Relaxed point defects in Re2RhPt8 (C2/m)

Each is one defect in a periodic cell, named by the atoms that it adds and removes. Nearby atoms may have rearranged, and its site needn't be the most stable one. Unless it was free, the lattice is the bulk crystal's, which may come from another functional.

One interstitial P atom (PPt48Re12Rh6), relaxed in r2SCAN with the lattice free:
67
Lattice="-5.5203 -5.8381 -6.0802 5.5203 -5.8381 6.0802 -14.2218 0 -0.0302" pbc="T T T"
Pt -8.241 -5.858 -5.618
Pt -10.931 -5.847 -4.901
Pt -13.775 -5.821 -4.468
Re -9.344 -7.775 -3.784
Re -16.481 -5.852 -3.814
Re -9.374 -3.906 -3.848
Pt -11.997 -7.794 -3.284
Pt -4.885 -5.9 -3.345
Pt -12.01 -3.906 -3.313
Pt -14.814 -7.751 -2.782
Pt -7.702 -5.857 -2.842
Pt -14.8 -3.906 -2.828
Re -3.218 -7.799 -2.312
Re -10.355 -5.876 -2.342
Re -3.184 -3.906 -2.319
Pt -5.856 -3.906 -1.866
Pt -5.924 -7.83 -1.659
Pt -13.042 -9.745 -1.587
Pt -13.055 -5.849 -1.636
Pt -13.055 -1.964 -1.636
Pt -8.937 -3.906 -1.285
Pt -1.638 -9.745 -1.209
Pt -8.768 -7.804 -1.225
Pt -1.637 -5.838 -1.204
Pt -1.637 -1.975 -1.204
Pt -4.343 -9.745 -0.503
Pt -11.458 -7.793 -0.509
Pt -4.326 -5.861 -0.53
Pt -11.509 -3.906 -0.501
Pt -4.326 -1.952 -0.53
Rh -7.089 -9.745 -0.023
Rh -14.2 -7.788 -0.038
Rh -7.089 -6.058 -0.023
Rh -14.2 -3.906 -0.038
P -7.089 -3.906 -0.023
Rh -7.089 -1.755 -0.023
Rh -14.2 -0.025 -0.038
Pt -9.835 -9.745 0.456
Pt -2.721 -7.793 0.462
Pt -9.853 -5.861 0.484
Pt -2.67 -3.906 0.454
Pt -9.853 -1.952 0.484
Pt -12.54 -9.745 1.163
Pt -5.41 -7.804 1.179
Pt -12.542 -5.838 1.157
Pt -5.242 -3.906 1.239
Pt -12.542 -1.975 1.157
Pt -1.136 -9.745 1.541
Pt -8.255 -7.83 1.613
Pt -1.124 -5.849 1.589
Pt -1.124 -1.964 1.589
Pt -8.323 -3.906 1.82
Re -10.961 -7.799 2.266
Re -3.823 -5.876 2.296
Re -10.994 -3.906 2.272
Pt 0.636 -7.751 2.735
Pt -6.477 -5.857 2.796
Pt 0.621 -3.906 2.782
Pt -2.182 -7.794 3.238
Pt -9.294 -5.9 3.299
Pt -2.168 -3.906 3.267
Re -4.835 -7.775 3.738
Re 2.303 -5.852 3.768
Re -4.804 -3.906 3.801
Pt -0.404 -5.821 4.421
Pt -3.248 -5.847 4.855
Pt -5.938 -5.858 5.571
